Relaxed point defects in TaMg2Au3O6 (C2/m)

Each is one defect in a periodic cell, named by the atoms that it adds and removes. Nearby atoms may have rearranged, and its site needn't be the most stable one. Unless it was free, the lattice is the bulk crystal's, which may come from another functional.

Ta in place of one Mg atom (Au18Mg11O36Ta7, charge +2, atomic moments summing to 0.8 μB), loosely relaxed in r2SCAN:
72
Lattice="-7.1798 0 6.1673 -5.3845 9.31 0.0015 -8.9735 0 -6.1628" pbc="T T T"
Ta -11.751 4.719 -6.108
O -9.83 1.548 -5.078
O -12.536 6.188 -5.147
Au -7.192 0.026 -3.109
Au -12.567 3.092 -3.081
Au -7.201 3.102 -3.077
Au -9.896 4.636 -3.052
Au -12.563 6.237 -3.083
Au -9.877 7.747 -3.087
Au -15.261 7.772 -3.07
Au -9.914 1.559 -3.006
O -15.285 1.547 -1.088
O -1.712 0.056 -0.989
O -9.908 1.487 -0.959
O -4.519 1.497 -1.03
O -12.616 3.161 -0.994
O -7.222 3.169 -1.023
O -15.225 4.591 -1.011
O -9.822 4.67 -0.984
O -4.385 4.65 -1.024
O -17.977 6.105 -0.992
O -12.604 6.167 -1.022
O -7.234 6.162 -1.029
O -15.287 7.817 -1
O -9.9 7.804 -1.03
O -17.846 9.303 -1.021
O -12.507 9.299 -1.043
Mg -13.392 1.523 -0.025
Mg -8.074 1.549 -0.003
Mg -2.762 1.518 0.019
Ta -16.157 3.029 -0.011
Mg -10.751 3.09 0.017
Mg -5.401 3.087 -0.021
Ta -13.375 4.716 -0.031
Ta -8.077 4.657 -0.001
Mg -16.153 6.236 -0.002
Mg -10.726 6.227 0.03
Mg -5.424 6.215 -0.032
Mg -18.832 7.784 -0.034
Mg -13.467 7.78 0.02
Mg -8.087 7.758 0.004
Ta -16.137 9.301 0.046
Ta -10.785 9.296 -0.044
Ta -5.385 9.259 0.002
O -14.432 0.053 0.982
O -11.637 1.497 1.029
O -6.247 1.485 0.96
O -14.408 3.135 0.989
O -8.926 3.165 1.017
O -3.537 3.155 0.994
O -17.082 4.586 1.01
O -11.761 4.643 1.032
O -6.33 4.663 0.984
O -14.336 6.107 1.003
O -8.918 6.146 1.038
O -17.034 7.796 1.02
O -11.632 7.811 1.002
O -6.239 7.811 1.02
O -14.42 9.295 1.048
O -9.071 9.293 1.011
Au -6.229 1.558 3.006
Au -6.253 4.644 3.05
Au -8.961 0.018 3.109
Au -11.665 1.542 3.083
Au -8.961 3.092 3.07
Au -11.662 4.642 3.088
Au -14.376 6.191 3.075
Au -8.944 6.178 3.101
Au -11.663 7.767 3.07
Au -8.97 9.288 3.076
O -11.706 7.804 5.143
O -8.934 3.141 5.173

Ta in place of one Au atom (Au17Mg12O36Ta7, charge +4), loosely relaxed in r2SCAN:
72
Lattice="-7.1798 0 6.1673 -5.3845 9.31 0.0015 -8.9735 0 -6.1628" pbc="T T T"
O -12.51 6.105 -5.145
O -9.82 1.468 -4.953
Au -12.455 0.059 -3.072
Au -7.258 0.057 -3.087
Ta -9.947 1.785 -3.085
Au -12.482 3.064 -3.081
Au -7.286 3.05 -3.087
Au -15.218 4.629 -3.086
Au -9.874 4.566 -3.088
Au -12.558 6.182 -3.09
Au -15.25 7.919 -3.081
Au -9.89 7.739 -3.044
O -9.923 1.486 -1.208
O -12.444 0.011 -1.022
O -7.104 0.031 -1.039
O -1.716 0.022 -0.998
O -15.306 1.508 -0.988
O -4.536 1.48 -1.038
O -12.588 3.168 -1.034
O -7.256 3.152 -1.047
O -9.802 4.628 -1.047
O -4.425 4.618 -1.021
O -15.162 4.659 -1.041
O -17.957 6.132 -1.016
O -12.613 6.143 -1.032
O -7.218 6.132 -1.014
O -9.9 7.822 -1.006
O -15.315 7.89 -1.035
Ta -5.387 0.005 0.011
Mg -2.719 1.544 -0.049
Mg -13.46 1.56 -0.001
Mg -8.05 1.56 0.03
Mg -16.136 3.125 -0.049
Mg -10.782 3.135 0.049
Mg -5.389 3.08 -0.007
Ta -13.46 4.683 0.02
Ta -8.073 4.665 0.036
Mg -16.139 6.18 -0.029
Mg -10.777 6.215 -0.011
Mg -5.385 6.167 0.035
Mg -18.841 7.724 0.017
Mg -13.46 7.774 -0.034
Mg -8.075 7.761 0.02
Ta -16.186 9.241 0.142
O -14.463 0.004 1.026
O -9.04 0.038 0.995
O -3.648 0.021 1.044
O -11.613 1.518 0.99
O -6.229 1.494 1.036
O -8.952 3.147 1.004
O -3.514 3.144 1.041
O -14.345 3.163 1.032
O -17.126 4.618 1.042
O -6.352 4.62 1.025
O -11.756 4.661 1.036
O -8.951 6.141 1.02
O -14.336 6.163 1.017
O -11.641 7.824 1.007
O -6.213 7.864 1.034
O -17.027 7.769 1.052
Au -8.964 0.031 3.082
Au -11.653 1.532 3.071
Au -6.283 1.548 3.096
Au -8.97 3.101 3.078
Au -11.713 4.617 3.088
Au -14.365 6.203 3.089
Au -8.972 6.176 3.083
Au -11.631 7.767 3.052
O -11.673 7.768 5.127
O -8.989 3.126 5.156
Ta -12.52 9.234 6.041
Ta -9.88 4.644 6.103

Ta in place of one Au atom (Au17Mg12O36Ta7, charge +3, atomic moments summing to 0.8 μB), loosely relaxed in r2SCAN:
72
Lattice="-7.1798 0 6.1673 -5.3845 9.31 0.0015 -8.9735 0 -6.1628" pbc="T T T"
O -12.511 6.111 -5.146
O -9.82 1.469 -4.983
Au -12.504 0.03 -3.069
Au -7.247 0.052 -3.088
Ta -9.933 1.746 -3.085
Au -12.512 3.062 -3.082
Au -7.234 3.065 -3.087
Au -15.228 4.639 -3.081
Au -9.866 4.587 -3.089
Au -12.562 6.187 -3.09
Au -15.262 7.9 -3.081
Au -9.885 7.742 -3.05
O -9.927 1.483 -1.18
O -12.461 0.002 -1.005
O -7.106 0.029 -1.036
O -1.721 0.019 -1.001
O -15.307 1.508 -0.993
O -4.536 1.483 -1.034
O -12.591 3.166 -1.029
O -7.237 3.159 -1.025
O -9.794 4.631 -1.043
O -4.423 4.628 -1.019
O -15.165 4.664 -1.034
O -17.96 6.136 -1.013
O -12.611 6.143 -1.033
O -7.214 6.137 -1.011
O -9.905 7.817 -1.009
O -15.313 7.88 -1.032
Ta -5.387 0.002 0.011
Mg -2.717 1.542 -0.041
Mg -13.459 1.563 -0.002
Mg -8.053 1.561 0.025
Mg -16.134 3.124 -0.043
Mg -10.778 3.132 0.042
Mg -5.386 3.085 -0.003
Ta -13.456 4.677 0.021
Ta -8.066 4.661 0.031
Mg -16.141 6.183 -0.025
Mg -10.773 6.212 -0.014
Mg -5.385 6.174 0.037
Mg -18.843 7.727 0.018
Mg -13.461 7.772 -0.035
Mg -8.079 7.759 0.018
Ta -16.187 9.253 0.122
O -14.462 0.002 1.021
O -9.042 0.035 0.997
O -3.658 0.012 1.031
O -11.613 1.519 0.996
O -6.232 1.493 1.033
O -8.951 3.149 1.007
O -3.52 3.147 1.03
O -14.33 3.163 1.016
O -17.125 4.62 1.037
O -6.347 4.63 1.029
O -11.744 4.665 1.027
O -8.946 6.142 1.019
O -14.333 6.163 1.015
O -17.021 7.774 1.047
O -11.643 7.818 1.001
O -6.22 7.858 1.031
Au -8.968 0.028 3.08
Au -11.651 1.539 3.075
Au -6.291 1.546 3.093
Au -8.972 3.098 3.079
Au -11.688 4.632 3.086
Au -14.358 6.205 3.089
Au -8.972 6.18 3.083
Au -11.654 7.755 3.053
O -11.681 7.774 5.133
O -8.988 3.128 5.156
Ta -9.878 4.643 6.109
Ta -12.527 9.244 6.053

Au in place of one O atom (Au19Mg12O35Ta6, charge +1), loosely relaxed in r2SCAN:
72
Lattice="-7.1798 0 6.1673 -5.3845 9.31 0.0015 -8.9735 0 -6.1628" pbc="T T T"
Ta -14.383 9.305 -6.044
O -12.558 6.151 -5.171
O -9.853 1.496 -5.083
Au -7.199 0.032 -3.1
Au -12.597 3.145 -3.108
Au -9.976 4.713 -3.082
Au -12.602 6.233 -3.117
Au -9.925 7.663 -3.06
Au -17.874 9.3 -3.054
Au -9.965 1.566 -2.963
Au -7.542 3.287 -3.019
Au -15.257 7.788 -3.015
O -15.207 4.694 -1.054
O -4.435 4.668 -1.069
O -12.623 6.187 -1.057
O -7.095 0.036 -1.045
O -15.42 1.506 -1.048
O -4.473 1.48 -1.015
O -12.615 3.179 -1.028
O -7.272 3.158 -0.987
O -9.809 4.71 -1.022
O -17.985 6.157 -1.018
O -7.22 6.171 -1.022
O -9.895 7.813 -1.012
O -17.747 9.278 -0.957
O -7.075 9.272 -0.996
O -15.267 7.857 -0.916
O -10.034 1.505 -0.813
Mg -13.545 1.476 -0.544
Ta -5.341 0.072 -0.07
Mg -5.388 3.1 -0.071
Mg -8.076 1.567 0.047
Mg -2.697 1.551 0.011
Mg -16.211 3.115 -0.016
Mg -10.771 3.218 -0.007
Ta -13.491 4.727 -0.044
Ta -8.082 4.694 0.023
Mg -16.175 6.191 0.003
Mg -5.388 6.224 -0.045
Mg -10.758 6.269 0.015
Mg -18.848 7.75 -0.006
Mg -13.377 7.772 -0.013
Mg -8.085 7.768 0.014
Ta -16.087 9.252 0.2
O -6.235 1.523 1.001
O -8.95 3.213 1.041
O -3.574 3.18 0.995
O -14.482 3.314 1.028
O -17.171 4.663 1.018
O -6.339 4.666 0.981
O -11.755 4.766 0.977
O -14.32 6.168 1.017
O -8.931 6.174 1.037
O -17.054 7.734 1.043
O -11.583 7.845 1.023
O -14.256 9.221 1.039
O -19.806 9.284 0.987
O -9.036 9.308 1.049
O -6.256 7.792 1.059
Au -12.733 2.163 1.809
Au -10.851 0.973 2.799
Au -11.69 4.713 3.045
Au -6.292 4.68 3.044
Au -6.301 1.592 3.051
Au -8.983 3.162 3.099
Au -14.353 6.216 3.084
Au -8.966 6.224 3.092
Au -11.567 7.774 3.081
Au -13.992 9.112 3.118
O -11.694 7.857 5.146
O -9.023 3.158 5.152
Ta -9.91 4.66 6.137

Au in place of one O atom (Au19Mg12O35Ta6, charge -1), loosely relaxed in r2SCAN:
72
Lattice="-7.1798 0 6.1673 -5.3845 9.31 0.0015 -8.9735 0 -6.1628" pbc="T T T"
O -9.83 1.439 -5.16
O -12.476 6.191 -5.128
Au -9.847 7.752 -3.199
Au -7.157 0.018 -3.123
Au -9.869 1.513 -3.09
Au -7.244 3.073 -3.098
Au -9.843 4.638 -3.103
Au -12.544 6.215 -3.095
Au -15.237 7.693 -3.132
Au -12.538 3.03 -3.048
O -7.102 0.002 -1.07
O -15.193 4.593 -1.052
O -9.763 4.655 -1.066
O -12.624 6.167 -1.067
O -15.204 7.616 -1.064
O -9.91 7.799 -1.106
O -7.131 9.292 -1.091
O -15.33 1.495 -1.038
O -9.93 1.501 -1
O -12.623 2.999 -1.016
O -7.243 3.107 -0.998
O -17.98 6.083 -1.031
O -7.188 6.139 -1.032
O -17.92 9.296 -1.028
O -4.494 1.471 -0.913
O -4.446 4.601 -0.736
Ta -16.118 9.168 -0.28
Mg -10.737 3.11 -0.06
Mg -10.764 6.198 -0.06
Ta -10.744 9.307 -0.115
Mg -13.544 1.508 -0.025
Mg -8.086 1.514 0.039
Mg -2.688 1.514 0.03
Mg -16.162 3.088 0.01
Ta -13.415 4.599 -0.036
Ta -8.062 4.628 -0.041
Ta -2.709 4.627 0.002
Mg -16.127 6.093 0
Mg -5.368 6.194 0.016
Mg -18.832 7.731 0.027
Mg -13.421 7.697 0.002
Mg -8.085 7.72 -0.048
Mg -5.38 3.063 0.199
O -11.711 4.617 0.743
O -16.96 7.695 0.893
O -14.414 9.203 0.903
O -6.277 1.439 1.025
O -14.353 3.148 0.986
O -8.913 3.155 1.002
O -17.105 4.614 1.039
O -6.391 4.651 1.047
O -14.293 6.063 1.003
O -8.933 6.141 0.967
O -11.614 7.846 0.98
O -6.26 7.804 0.969
O -9.032 9.227 0.994
O -19.868 9.277 0.994
O -3.474 3.085 1.092
Au -11.56 1.241 1.763
Au -11.607 5.465 2.947
Au -11.661 8.038 3.046
Au -14.425 9.284 2.979
Au -8.937 9.261 3.049
Au -6.319 1.575 3.069
Au -8.963 3.097 3.085
Au -6.3 4.621 3.087
Au -14.34 6.154 3.066
Au -8.925 6.173 3.052
Au -11.721 2.997 3.612
O -11.672 7.835 5.129
O -8.996 3.136 5.181
Ta -12.601 9.289 6.094

Au in place of one O atom (Au19Mg12O35Ta6, charge -3), loosely relaxed in r2SCAN:
72
Lattice="-7.1798 0 6.1673 -5.3845 9.31 0.0015 -8.9735 0 -6.1628" pbc="T T T"
O -9.848 1.538 -5.423
O -12.524 6.214 -5.182
Au -15.186 4.782 -3.157
Au -10.768 1.145 -3.094
Au -12.581 3.166 -3.073
Au -9.896 4.709 -3.117
Au -12.556 6.244 -3.12
Au -9.882 7.636 -3.082
Au -15.33 7.813 -3.061
Au -12.601 9.238 -3.086
Au -8.517 2.384 -2.846
O -15.279 1.508 -1.124
O -4.498 1.564 -1.069
O -4.386 4.734 -1.069
O -15.165 4.768 -1.122
O -12.576 6.165 -1.073
O -7.158 6.195 -1.068
O -9.903 7.773 -1.064
O -7.112 9.232 -1.112
O -9.753 4.748 -1.004
O -17.972 6.2 -1.029
O -12.443 9.29 -1.038
O -12.477 3.187 -0.941
O -7.132 3.227 -0.945
O -15.236 7.86 -0.896
O -9.988 1.539 -0.446
O -12.362 0.238 -0.343
Mg -16.191 3.135 -0.154
Ta -5.25 0.091 -0.096
Mg -2.687 1.576 -0.109
Mg -13.575 1.673 -0.135
Mg -5.333 3.152 -0.075
Ta -7.988 4.673 -0.08
Mg -16.124 6.196 -0.053
Mg -5.342 6.28 -0.06
Ta -0.035 0.035 -0.008
Mg -8.008 1.565 0.041
Mg -10.686 3.268 0.019
Ta -18.832 4.713 0.016
Ta -13.453 4.678 -0.015
Mg -10.702 6.263 0.011
Mg -18.795 7.835 0.015
Mg -13.32 7.753 -0.042
Mg -8.061 7.759 -0.042
Ta -16.01 9.238 0.271
O -3.588 0.006 0.789
O -14.452 3.272 0.772
O -17.101 4.655 0.934
O -6.171 1.533 0.967
O -3.555 3.23 0.965
O -11.69 4.759 0.992
O -6.252 4.756 0.974
O -14.262 6.149 1.01
O -8.863 6.185 1.003
O -11.534 7.823 0.993
O -6.248 7.829 0.956
O -19.932 9.239 1.016
O -8.837 3.282 1.052
O -16.97 7.58 1.074
O -14.093 9.196 1.069
Au -13.162 2.441 2.575
Au -11.017 1.093 2.736
Au -6.173 1.564 3.008
Au -11.631 7.74 3.034
Au -8.94 3.206 3.064
Au -11.623 4.745 3.054
Au -14.32 6.152 3.053
Au -8.913 6.251 3.06
Au -14.084 9.175 3.062
Au -9.312 9.021 3.284
O -9.041 3.23 5.083
O -11.661 7.827 5.074

Au in place of one O atom (Au19Mg12O35Ta6, charge -2, atomic moments summing to 0.8 μB), loosely relaxed in r2SCAN:
72
Lattice="-7.1798 0 6.1673 -5.3845 9.31 0.0015 -8.9735 0 -6.1628" pbc="T T T"
O -9.828 1.544 -5.418
O -12.521 6.209 -5.18
Au -15.199 4.764 -3.155
Au -10.743 1.181 -3.125
Au -12.593 3.189 -3.069
Au -9.88 4.692 -3.115
Au -12.563 6.241 -3.118
Au -9.878 7.635 -3.079
Au -15.316 7.831 -3.063
Au -12.601 9.231 -3.082
Au -8.479 2.386 -2.808
O -15.269 1.506 -1.128
O -4.493 1.555 -1.068
O -4.385 4.73 -1.066
O -15.165 4.76 -1.11
O -12.584 6.168 -1.07
O -7.16 6.197 -1.064
O -9.901 7.78 -1.064
O -7.108 9.24 -1.103
O -7.153 3.211 -0.962
O -9.754 4.739 -1.028
O -17.962 6.192 -1.028
O -12.452 9.304 -1.044
O -12.493 3.191 -0.942
O -15.247 7.862 -0.913
O -9.995 1.546 -0.456
O -12.373 0.209 -0.43
Mg -16.183 3.139 -0.15
Ta -5.256 0.088 -0.096
Mg -2.685 1.575 -0.094
Mg -13.571 1.658 -0.127
Mg -5.342 3.142 -0.081
Ta -7.986 4.674 -0.079
Mg -5.343 6.277 -0.052
Mg -10.695 3.271 0.024
Ta -18.838 4.706 0.01
Ta -13.459 4.684 -0.017
Mg -16.127 6.197 -0.039
Mg -10.707 6.266 0.005
Mg -18.798 7.827 0.031
Mg -13.331 7.757 -0.04
Mg -8.059 7.763 -0.034
Mg -8.022 1.569 0.077
Ta -16.027 9.242 0.237
O -3.602 0.003 0.816
O -14.45 3.274 0.809
O -6.175 1.526 0.97
O -3.561 3.236 0.973
O -17.11 4.659 0.966
O -6.266 4.742 0.969
O -11.693 4.77 0.99
O -14.265 6.154 1.01
O -8.864 6.177 0.997
O -11.541 7.833 0.992
O -6.238 7.837 0.969
O -19.921 9.266 1.027
O -8.844 3.296 1.055
O -16.974 7.604 1.077
O -14.126 9.192 1.071
Au -13.122 2.44 2.485
Au -10.999 1.067 2.741
Au -6.172 1.559 3.007
Au -11.636 7.741 3.037
Au -8.94 3.208 3.07
Au -11.615 4.754 3.055
Au -14.32 6.136 3.056
Au -8.91 6.222 3.06
Au -14.087 9.176 3.067
Au -9.266 9.009 3.25
O -9.04 3.233 5.091
O -11.654 7.839 5.084
Ta -7.212 0.041 6.156

Au in place of one O atom (Au19Mg12O35Ta6, charge +2, atomic moments summing to 1 μB), loosely relaxed in r2SCAN:
72
Lattice="-7.1798 0 6.1673 -5.3845 9.31 0.0015 -8.9735 0 -6.1628" pbc="T T T"
O -12.563 6.017 -5.174
O -9.863 1.412 -5.135
Au -12.704 8.181 -4.282
Au -7.139 1.08 -3.221
Au -9.892 1.484 -3.084
Au -12.558 2.996 -3.054
Au -9.884 4.628 -3.077
Au -15.346 7.714 -3.12
Au -9.935 7.752 -3.124
Au -7.152 3.571 -3.018
Au -12.549 5.855 -3.044
O -17.924 6.014 -1.06
O -15.31 7.81 -1.059
O -9.961 7.827 -1.053
O -12.516 0.045 -1.003
O -9.913 1.485 -1.034
O -4.539 1.49 -1.019
O -12.6 3.145 -0.99
O -7.196 3.216 -0.995
O -15.183 4.601 -1.018
O -9.804 4.646 -1.02
O -4.402 4.612 -1.033
O -12.581 6.163 -1.01
O -7.254 6.156 -1.038
O -7.181 9.29 -1.042
O -7.14 0.035 -0.931
O -15.207 1.393 -0.846
Mg -18.721 7.655 -0.356
Ta -5.528 9.243 -0.087
Mg -2.758 1.504 0.049
Mg -8.071 1.562 0.037
Mg -10.761 3.099 0.006
Mg -5.395 3.092 0.044
Ta -2.676 4.551 -0.029
Ta -13.447 4.683 -0.026
Ta -8.1 4.677 0.02
Mg -5.407 6.149 -0.033
Mg -16.133 6.158 0.006
Mg -10.785 6.209 0.003
Mg -8.182 7.739 -0.003
Mg -13.46 7.773 -0.035
Ta -16.135 9.279 -0.013
Ta -10.861 9.304 -0.029
Mg -13.406 1.604 0.099
Mg -16.132 3.059 0.066
O -11.587 1.481 1.042
O -3.544 3.113 1.04
O -8.938 3.156 1.027
O -17.137 4.607 1.031
O -11.739 4.644 1.018
O -6.376 4.659 1.036
O -8.984 6.149 1.009
O -14.313 6.186 0.994
O -17.003 7.771 0.956
O -11.631 7.791 1.035
O -6.36 7.761 0.959
O -14.457 9.301 1.024
O -9.082 9.281 1.031
O -6.229 1.511 1.086
O -14.333 3.301 1.088
Au -3.607 0.006 3.077
Au -11.613 1.53 3.098
Au -8.968 3.043 3.088
Au -11.617 4.648 3.071
Au -6.307 4.606 3.091
Au -8.972 6.139 3.053
Au -14.378 6.325 3.061
Au -11.654 7.764 3.083
Au -14.373 9.307 3.06
Au -6.238 1.51 3.175
O -8.994 3.056 5.156
O -11.684 7.798 5.174

Au in place of one Mg atom (Au19Mg11O36Ta6, charge +1), loosely relaxed in r2SCAN:
72
Lattice="-7.1798 0 6.1673 -5.3845 9.31 0.0015 -8.9735 0 -6.1628" pbc="T T T"
O -9.891 1.532 -5.173
O -12.555 6.157 -5.163
Au -7.185 0.001 -3.083
Au -9.873 1.544 -3.099
Au -12.566 3.13 -3.081
Au -9.862 4.641 -3.104
Au -12.559 6.187 -3.09
Au -15.266 7.753 -3.064
Au -9.867 7.757 -3.089
Au -7.057 3.095 -2.988
Au -15.255 4.656 -3.047
O -1.706 0.03 -1.018
O -15.249 1.535 -0.991
O -9.895 1.461 -1.042
O -4.595 1.488 -1.013
O -12.589 3.173 -1.023
O -7.22 3.154 -0.968
O -15.167 4.627 -0.983
O -9.774 4.668 -1.048
O -4.544 4.72 -1.004
O -17.978 6.13 -1.003
O -12.585 6.121 -1.023
O -7.217 6.17 -1.008
O -15.283 7.779 -1.012
O -9.901 7.834 -1.025
O -17.874 9.296 -1.009
O -12.498 9.293 -1.02
Mg -10.736 6.229 -0.052
Mg -13.387 1.539 0.03
Mg -8.077 1.534 -0.006
Mg -2.764 1.55 -0.039
Au -16.157 3.105 0.007
Mg -10.727 3.087 -0.05
Mg -5.424 3.098 0.038
Ta -8.08 4.673 0.005
Mg -16.148 6.202 0.009
Mg -5.42 6.207 0.048
Mg -18.826 7.743 0.024
Mg -13.455 7.726 -0.021
Mg -8.099 7.774 -0.012
Ta -5.381 9.236 -0.004
Ta -16.132 9.288 -0.001
Ta -10.791 9.305 0.01
Ta -13.333 4.635 0.119
O -14.448 0.014 1.013
O -3.668 0.002 1.015
O -11.559 1.471 1.013
O -6.262 1.478 1.039
O -8.931 3.141 0.961
O -3.56 3.186 1.024
O -17.142 4.631 0.997
O -11.6 4.708 1.005
O -14.325 6.118 1.016
O -8.929 6.163 1.018
O -17.009 7.799 1.016
O -11.635 7.794 1.005
O -6.256 7.843 1.03
O -14.419 9.276 1.012
O -6.379 4.666 1.057
O -13.887 3.134 1.194
Au -9.104 3.1 2.979
Au -8.96 -0.001 3.077
Au -3.596 0.009 3.084
Au -11.66 1.519 3.085
Au -6.291 1.567 3.096
Au -11.665 4.725 3.084
Au -14.356 6.202 3.089
Au -8.966 6.205 3.086
Au -11.666 7.773 3.062
O -9.456 3.157 4.963
O -11.707 7.839 5.135
Ta -9.986 4.642 6.058

Au in place of one Mg atom (Au19Mg11O36Ta6, charge -1), loosely relaxed in r2SCAN:
72
Lattice="-7.1798 0 6.1673 -5.3845 9.31 0.0015 -8.9735 0 -6.1628" pbc="T T T"
O -12.584 6.144 -5.157
O -10.011 1.217 -5.03
Au -12.56 3.105 -3.082
Au -12.558 6.212 -3.077
Au -15.249 7.755 -3.11
Au -9.876 7.773 -3.084
Au -12.57 9.299 -3.079
Au -9.909 1.494 -3.021
Au -7.107 3.091 -3.037
Au -9.904 4.727 -3.023
O -15.138 1.266 -1.114
O -15.016 4.939 -1.142
O -1.725 0.013 -1.037
O -9.895 1.529 -0.977
O -4.556 1.477 -1.016
O -7.23 3.148 -1.005
O -12.599 3.158 -1.025
O -9.801 4.642 -0.991
O -4.457 4.693 -1.007
O -17.974 6.138 -1.026
O -7.24 6.144 -1.028
O -12.525 6.166 -0.995
O -15.274 7.848 -1.031
O -9.899 7.817 -1.013
O -17.857 9.284 -1.013
O -12.504 9.296 -1.016
Mg -13.425 1.529 -0.002
Mg -8.074 1.547 0.002
Mg -2.732 1.523 0.003
Au -16.182 3.146 0.045
Mg -10.773 3.116 0.025
Mg -5.378 3.104 -0.025
Ta -13.449 4.654 0.004
Ta -8.074 4.655 -0.004
Mg -16.148 6.245 -0.011
Mg -10.755 6.213 0.015
Mg -5.392 6.2 -0.01
Mg -18.867 7.74 0.01
Mg -13.453 7.737 -0.013
Mg -8.066 7.759 0.001
Ta -16.141 9.309 -0.001
Ta -10.782 9.294 -0.003
O -14.437 0.005 1.029
O -11.601 1.488 1.016
O -6.254 1.51 0.983
O -3.542 3.15 1.024
O -8.923 3.151 1
O -6.355 4.624 0.987
O -11.689 4.704 1.01
O -14.333 6.142 1.021
O -8.923 6.152 1.015
O -17.017 7.845 1.016
O -11.635 7.823 1.03
O -6.244 7.757 0.983
O -14.413 9.286 1.011
O -9.075 9.278 1.017
O -13.987 3.139 1.129
O -17.267 4.948 1.138
Au -6.242 1.503 3.03
Au -9.053 3.094 3.03
Au -6.24 4.714 3.019
Au -11.664 1.529 3.084
Au -11.663 4.694 3.085
Au -14.359 6.203 3.08
Au -8.964 6.2 3.078
Au -11.677 7.746 3.101
Au -14.353 9.303 3.072
Au -8.977 9.274 3.084
O -9.355 3.126 5.027
O -11.719 7.771 5.165
Ta -7.183 0.001 6.159
Ta -9.877 4.648 6.16

One Mg vacancy (Au36Mg23O72Ta12, charge -2), relaxed in r2SCAN:
143
Lattice="1.7937 0 12.3301 7.1798 -9.31 -6.1673 7.1798 9.31 -6.1673" pbc="T T T"
Au 10.781 -3.105 -9.227
Au 10.762 -0.004 -9.244
Au 13.437 1.54 -9.216
Au 10.766 3.115 -9.237
O 10.768 -3.144 -7.168
O 13.427 -1.484 -7.199
O 10.838 0.002 -7.177
O 13.428 1.517 -7.159
O 10.736 3.159 -7.169
Ta 7.18 -9.203 -6.168
Ta 9.791 -4.702 -6.175
Mg 7.181 -3.141 -6.167
Mg 12.548 -3.109 -6.183
Mg 9.878 -1.577 -6.172
Ta 7.181 -0.013 -6.169
Ta 12.565 -0.005 -6.178
Mg 9.87 1.551 -6.162
Mg 7.181 3.106 -6.169
Ta 9.874 4.665 -6.164
Mg 7.18 6.232 -6.168
Mg 12.562 3.108 -6.144
O 8.905 -0.002 -5.152
O 14.289 0.002 -5.156
O 6.321 1.501 -5.159
O 11.702 1.495 -5.152
O 6.211 4.654 -5.164
O 6.328 7.786 -5.172
O 6.243 -7.961 -5.066
O 9.193 -6.141 -5.075
O 6.115 -4.503 -5.061
O 9.006 -3.154 -5.145
O 6.322 -1.481 -5.146
O 11.715 -1.474 -5.141
O 9.011 3.16 -5.149
O 9.026 6.144 -5.139
Au 8.998 -6.213 -3.065
Au 8.982 -3.101 -3.087
Au 6.285 -1.541 -3.078
Au 11.673 -1.547 -3.078
Au 8.977 0.002 -3.083
Au 14.36 -0.003 -3.089
Au 6.285 1.555 -3.091
Au 11.66 1.551 -3.086
Au 8.979 3.105 -3.083
Au 6.289 4.656 -3.099
Au 8.98 6.209 -3.073
Au 6.288 7.76 -3.114
Au 6.274 -4.623 -3.047
Au 11.661 4.665 -3.049
O 8.923 -6.149 -1.016
O 6.345 -4.657 -0.993
O 11.744 -4.651 -1.04
O 3.551 -3.167 -1.026
O 8.937 -3.155 -1.021
O 6.249 -1.497 -1.01
O 11.638 -1.493 -1.011
O 3.673 -0.001 -1.027
O 9.045 0.003 -1.015
O 14.422 0.008 -1.029
O 6.247 1.501 -1.023
O 11.62 1.491 -1.019
O 3.554 3.152 -1.038
O 8.941 3.163 -1.015
O 6.374 4.653 -1.036
O 11.71 4.684 -0.989
O 8.942 6.158 -1.008
Mg 8.077 -7.756 -0.003
Ta 8.077 -4.649 -0.003
Mg 5.377 -3.098 0.006
Mg 10.777 -3.098 -0.01
Mg 2.665 -1.54 -0.016
Mg 8.077 -1.544 -0.003
Mg 13.49 -1.54 0.008
Ta 5.374 0.011 -0.007
Ta 10.78 0.011 0
Mg 2.662 1.571 -0.009
Mg 8.077 1.557 -0.003
Mg 13.493 1.572 0.003
Mg 5.365 3.125 -0.005
Mg 10.79 3.125 -0.002
Ta 8.077 4.661 -0.002
Mg 8.077 7.763 -0.003
O 7.231 -6.147 1.011
O 4.41 -4.65 1.035
O 9.809 -4.657 0.988
O 7.218 -3.152 1.013
O 12.604 -3.166 1.019
O 4.516 -1.491 1.006
O 9.905 -1.495 1.005
O 1.734 0.009 1.022
O 7.109 0.004 1.009
O 12.481 0 1.02
O 4.535 1.493 1.012
O 9.908 1.503 1.014
O 7.212 3.164 1.01
O 12.601 3.154 1.033
O 4.444 4.684 0.983
O 9.781 4.653 1.03
O 7.212 6.161 1.001
Au 9.88 -4.625 3.043
Au 4.495 4.666 3.043
Au 7.155 -6.213 3.059
Au 7.175 -3.101 3.08
Au 4.483 -1.547 3.072
Au 9.872 -1.544 3.073
Au 1.794 -0.004 3.082
Au 7.177 0.001 3.077
Au 4.494 1.553 3.079
Au 9.868 1.554 3.083
Au 7.175 3.105 3.077
Au 9.866 4.655 3.093
Au 7.175 6.209 3.067
Au 9.866 7.759 3.108
O 9.913 -7.963 5.058
O 6.96 -6.142 5.069
O 10.039 -4.504 5.056
O 7.151 -3.156 5.138
O 4.439 -1.477 5.136
O 9.832 -1.484 5.142
O 1.865 0.001 5.15
O 7.25 -0.004 5.145
O 4.453 1.493 5.144
O 7.142 3.158 5.144
O 7.129 6.141 5.132
O 9.834 1.499 5.15
O 9.943 4.654 5.158
O 9.825 7.784 5.167
Mg 3.592 3.108 6.137
Ta 6.363 -4.702 6.169
Mg 3.606 -3.109 6.177
Mg 6.277 -1.577 6.166
Ta 3.589 -0.005 6.171
Mg 6.284 1.55 6.156
Ta 6.28 4.665 6.158
O 5.387 -3.142 7.161
O 2.727 -1.482 7.194
O 5.316 0.004 7.17
O 2.727 1.518 7.152
O 5.418 3.16 7.164
Au 5.375 -3.104 9.221
Au 5.391 -0.002 9.237
Au 2.717 1.538 9.209
Au 5.388 3.113 9.232
